Relaxed structures: Fm-3m Cs2SnCl6(100) on Pbcn BiVO4(010)

1 cell of Cs2SnCl6(100) on 2 of BiVO4(010), with [011] along [10-1]; the film is strained by +2.2% and −2.5% in the plane and +0.5% along its normal. The learned potential PET-MAD placed the film on the substrate, for up to three pairs of terminations. DFT then relaxed up to 6 Å on each side of the interface, with the rest of the substrate held and the rest of the film rigid, and the same atoms of each slab alone.

The interface (16 Bi, 24 Cl, 8 Cs, 64 O, 4 Sn and 16 V atoms), relaxed in r2SCAN+rVV10:
132
Lattice="5.0138 5.2567 0 -5.0138 5.2567 0 0 0 60.48" pbc="T T F"
O 1.741 2.43 7.446
O -1.748 5.453 7.439
O 3.266 5.453 7.439
O 1.741 7.686 7.446
Bi 0.001 3.939 8.414
V -2.508 6.568 8.395
V 2.506 6.568 8.395
Bi 0.001 9.196 8.414
O -1.226 2.207 9.307
O -3.784 5.672 9.313
O 1.23 5.672 9.313
O -1.226 7.463 9.307
O 1.199 3.08 10.159
O -1.198 4.799 10.156
O 3.816 4.799 10.156
O 1.199 8.337 10.159
V -2.508 3.944 10.996
V 2.506 3.944 10.996
Bi 0 1.316 11.106
Bi 0 6.572 11.106
O -1.792 2.84 12.029
O -3.222 5.048 12.03
O 1.792 5.048 12.03
O -1.792 8.096 12.029
O 0.737 2.415 13.385
O -0.737 5.47 13.385
O 4.276 5.47 13.385
O 0.737 7.671 13.385
Bi -2.507 3.942 14.28
Bi 2.507 3.942 14.28
V 0 1.314 14.433
V 0 6.571 14.433
O -1.279 2.19 15.289
O -3.735 5.695 15.289
O 1.279 5.695 15.289
O -1.279 7.447 15.289
O 1.279 3.066 16.098
O -1.279 4.819 16.098
O 3.735 4.819 16.098
O 1.279 8.323 16.098
V 0 3.942 16.953
V 0 9.199 16.953
Bi -2.507 6.571 17.106
Bi 2.507 6.571 17.106
O -0.737 2.842 18.001
O -4.276 5.043 18.001
O 0.737 5.043 18.001
O -0.737 8.099 18.001
O 1.77 2.415 19.348
O -1.77 5.47 19.348
O 3.244 5.47 19.348
O 1.769 7.671 19.348
Bi 0 3.942 20.243
Bi 0 9.199 20.243
V -2.507 6.571 20.395
V 2.507 6.571 20.395
O -1.228 2.19 21.251
O -3.786 5.695 21.251
O 1.228 5.695 21.251
O -1.228 7.447 21.251
O 1.228 3.066 22.06
O -1.228 4.819 22.06
O 3.786 4.819 22.06
O 1.228 8.323 22.06
V -2.507 3.942 22.916
V 2.507 3.942 22.916
Bi 0 1.314 23.069
Bi 0 6.571 23.069
O -1.77 2.842 23.963
O -3.244 5.043 23.963
O 1.769 5.043 23.963
O -1.77 8.099 23.963
O 0.715 2.415 25.329
O -0.711 5.475 25.332
O 4.303 5.466 25.325
O 0.718 7.682 25.323
Bi 2.509 3.927 26.241
Bi -2.506 3.962 26.239
V 0.004 1.308 26.365
V 0 6.585 26.365
O -1.305 2.18 27.209
O -3.695 5.717 27.197
O 1.307 5.712 27.211
O -1.313 7.432 27.197
O 1.286 3.046 28.048
O 3.729 4.844 28.024
O 1.286 8.307 28.021
O -1.289 4.843 28.058
V 0.004 3.945 28.932
Bi 2.507 6.574 28.907
V 0.004 9.206 28.929
Bi -2.509 6.569 29.004
O -0.744 2.839 29.915
O 0.764 5.049 29.911
O -4.252 5.077 29.874
O -0.745 8.086 29.88
Cl -2.448 6.545 32.349
Cs 0.061 3.919 32.675
Cl 0.139 1.322 34.9
Cl 2.628 3.742 34.88
Cl -2.49 4.111 34.893
Cl -0.003 6.532 34.885
Sn -2.439 6.555 34.877
Cl -2.433 6.56 37.336
Cs 0.073 3.932 37.492
Cs 0.069 9.188 37.462
Cl 2.578 6.561 37.608
Cl 0.004 1.31 40.061
Cl -2.443 3.768 40.061
Cl 2.586 4.099 40.063
Cl 0.138 6.554 40.062
Sn 2.578 6.562 40.061
Cl 2.578 6.562 42.514
Cs 0.073 3.934 42.644
Cs 0.072 9.192 42.645
Cl -2.436 6.561 42.776
Cl 0.138 1.297 45.229
Cl 2.571 3.768 45.229
Cl -2.428 4.099 45.23
Sn -2.436 6.562 45.228
Cl 0.004 6.567 45.229
Cl -2.433 6.561 47.686
Cs 0.073 9.188 47.802
Cs 0.071 3.936 47.855
Cl 2.579 6.56 48.007
Cl 0.011 1.268 50.446
Cl -2.411 3.749 50.445
Cl 2.558 4.108 50.447
Cl 0.14 6.591 50.45
Sn 2.582 6.558 50.46
Cs 0.075 9.189 52.736
Cl 2.585 6.557 52.927

The strained slab of Fm-3m Cs2SnCl6(100) alone (24 Cl, 8 Cs and 4 Sn atoms), relaxed in r2SCAN+rVV10:
36
Lattice="5.0138 5.2567 0 -5.0138 5.2567 0 0 0 33.6" pbc="T T F"
Cl -2.439 6.555 6.519
Cs 0.065 3.935 6.714
Cl 0.141 1.346 9.004
Cl 2.61 3.758 8.993
Cl -2.46 4.117 9.007
Cl 0.013 6.528 8.995
Sn -2.43 6.566 8.986
Cl -2.428 6.574 11.441
Cs 0.082 3.949 11.638
Cs 0.075 9.201 11.583
Cl 2.583 6.574 11.76
Cl 0.012 1.325 14.215
Cl -2.435 3.782 14.215
Cl 2.594 4.113 14.216
Cl 0.146 6.568 14.216
Sn 2.586 6.576 14.215
Cl 2.586 6.576 16.668
Cs 0.081 3.948 16.798
Cs 0.08 9.206 16.799
Cl -2.428 6.576 16.93
Cl 0.146 1.311 19.383
Cl 2.579 3.782 19.383
Cl -2.42 4.113 19.384
Sn -2.428 6.576 19.382
Cl 0.012 6.581 19.383
Cl -2.425 6.575 21.839
Cs 0.079 3.95 22.008
Cs 0.081 9.203 21.955
Cl 2.587 6.574 22.161
Cl 0.019 1.282 24.6
Cl -2.403 3.764 24.598
Cl 2.566 4.122 24.601
Cl 0.148 6.605 24.604
Sn 2.59 6.572 24.614
Cs 0.083 9.203 26.89
Cl 2.593 6.571 27.081
